Relaxed structures from a DFT study of a free-standing (101) film of 8 cation layers cut from polar orthorhombic (Pca21) ZrO2; polar axis c, with 1 × (Cl⁻ added on the positive face and H⁺ added on the negative face) per 37 Å² cell

They can include metastable forms, forms that only their symmetry keeps from distorting, and reference structures, such as a clean host or a free molecule. Many lattices were held, and may come from another functional. Learned potentials proposed many of the starting structures, and made any amorphous part.

A film (1 Cl, 1 H, 32 O and 16 Zr atoms), relaxed in r2SCAN+rVV10:
50
Lattice="5.0622 0 0 0 7.3253 0 0 0 29.5" pbc="T T F"
Cl 4.974 0.58 6.992
O 2.57 5.767 8.535
O 2.272 2.171 8.693
Zr 1.47 0.213 8.84
Zr 1.356 4.09 8.776
O 4.526 3.646 9.031
O 0.379 5.996 9.649
O 0.379 1.237 10.433
Zr 3.686 2.26 10.355
O 2.788 0.201 10.491
O 2.184 3.949 10.544
Zr 3.709 5.571 10.542
O 4.558 3.953 11.583
Zr 1.331 0.298 12.169
O 2.708 2.058 12.248
O 2.283 5.648 12.345
O 4.646 6.611 12.308
Zr 1.297 3.726 12.517
O 0.354 1.956 13.201
Zr 3.678 5.734 13.983
O 2.288 0.173 14.074
Zr 3.673 1.806 14.24
O 2.7 3.711 14.216
O 0.359 4.687 14.192
O 4.652 0.067 15.019
Zr 1.342 3.826 15.892
O 2.717 5.613 15.904
O 2.309 1.806 16.033
O 4.678 2.732 15.955
Zr 1.321 7.246 16.077
O 0.366 5.496 16.87
Zr 3.699 1.941 17.657
O 2.351 3.715 17.731
O 0.34 0.821 17.798
Zr 3.683 5.346 17.886
O 2.72 7.242 17.873
O 4.705 3.579 18.664
Zr 1.353 0.001 19.507
O 2.657 1.832 19.556
O 4.665 6.256 19.633
O 2.312 5.338 19.687
Zr 1.272 3.51 19.885
O 0.302 1.641 20.514
Zr 3.723 5.438 21.287
Zr 3.604 1.581 21.378
O 0.314 4.402 21.41
O 2.346 7.287 21.373
O 2.865 3.445 21.621
O 4.543 7.119 22.45
H 0.448 7.105 22.508

A film (1 Cl, 1 H, 32 O and 16 Zr atoms), relaxed in r2SCAN+rVV10:
50
Lattice="5.0622 0 0 0 7.3253 0 0 0 29.5" pbc="T T F"
Cl 4.929 0.653 7.006
O 2.555 5.795 8.501
O 2.264 2.205 8.669
Zr 1.465 0.245 8.815
Zr 1.347 4.121 8.756
O 4.513 3.691 9.021
O 0.373 6.035 9.631
Zr 3.681 2.288 10.335
O 0.377 1.274 10.417
O 2.784 0.228 10.463
O 2.175 3.978 10.523
Zr 3.706 5.597 10.522
O 4.55 3.983 11.571
Zr 1.328 0.323 12.147
O 2.705 2.082 12.225
O 2.278 5.674 12.323
O 4.64 6.64 12.286
Zr 1.292 3.75 12.498
O 0.352 1.98 13.182
Zr 3.676 5.757 13.961
O 2.286 0.196 14.052
Zr 3.671 1.828 14.22
O 2.698 3.732 14.195
O 0.358 4.711 14.174
O 4.651 0.087 14.999
O 4.677 2.751 15.936
Zr 1.341 3.845 15.873
O 2.716 5.633 15.884
O 2.308 1.825 16.014
Zr 1.319 7.264 16.059
O 0.366 5.514 16.852
Zr 3.698 1.958 17.638
O 2.351 3.733 17.713
O 0.339 0.838 17.781
Zr 3.683 5.363 17.87
O 2.72 7.259 17.856
O 4.706 3.595 18.645
Zr 1.353 0.018 19.491
O 2.657 1.85 19.541
O 4.666 6.27 19.617
O 2.313 5.353 19.671
Zr 1.27 3.526 19.867
O 0.3 1.657 20.497
Zr 3.722 5.453 21.273
Zr 3.604 1.599 21.365
O 0.312 4.415 21.394
O 2.347 7.305 21.356
O 2.864 3.462 21.61
O 4.542 7.135 22.437
H 0.448 7.121 22.494

A film (1 Cl, 1 H, 32 O and 16 Zr atoms), relaxed in r2SCAN+rVV10:
50
Lattice="5.0622 0 0 0 7.3253 0 0 0 29.7" pbc="T T F"
Cl 0.692 6.177 6.994
O 2.289 2.121 8.803
Zr 1.413 4.177 8.879
O 2.827 5.817 8.917
Zr 1.571 0.158 9.078
O 4.66 3.54 9.137
O 0.525 5.939 9.972
Zr 3.727 2.284 10.521
O 0.392 1.182 10.577
O 2.826 0.25 10.715
O 2.256 3.931 10.686
Zr 3.768 5.592 10.789
O 4.621 3.917 11.731
Zr 1.362 0.313 12.366
O 2.745 2.074 12.441
O 2.336 5.646 12.54
O 4.679 6.636 12.543
Zr 1.357 3.732 12.678
O 0.391 1.962 13.379
Zr 3.716 5.742 14.202
O 2.319 0.182 14.268
Zr 3.71 1.816 14.426
O 2.74 3.72 14.408
O 0.394 4.685 14.366
O 4.68 0.084 15.23
O 4.711 2.742 16.146
Zr 1.374 3.835 16.075
O 2.744 5.624 16.103
O 2.342 1.819 16.224
Zr 1.354 7.261 16.275
O 0.391 5.503 17.052
Zr 3.731 1.952 17.848
O 2.382 3.726 17.923
O 0.373 0.834 17.996
Zr 3.716 5.354 18.082
O 2.752 7.253 18.068
O 4.737 3.59 18.858
Zr 1.387 0.013 19.705
O 2.693 1.844 19.751
O 4.699 6.266 19.827
O 2.345 5.348 19.882
Zr 1.305 3.52 20.076
O 0.337 1.653 20.711
Zr 3.757 5.448 21.482
Zr 3.639 1.595 21.574
O 0.348 4.412 21.603
O 2.382 7.3 21.568
O 2.899 3.458 21.817
O 4.577 7.13 22.645
H 0.483 7.116 22.706
